Relaxed crystal structures

HgCd3S4 (I-42m), relaxed in r2SCAN+rVV10:
{"group": "I-42m", "cell": {"a": 5.861, "c": 11.724}, "sites": [["Hg", "2a", 0, 0, 0], ["Cd", "2b", 0, 0, 0.5], ["Cd", "4d", 0, 0.5, 0.25], ["S", "8i", 0.2519, 0.2519, 0.1259]]}
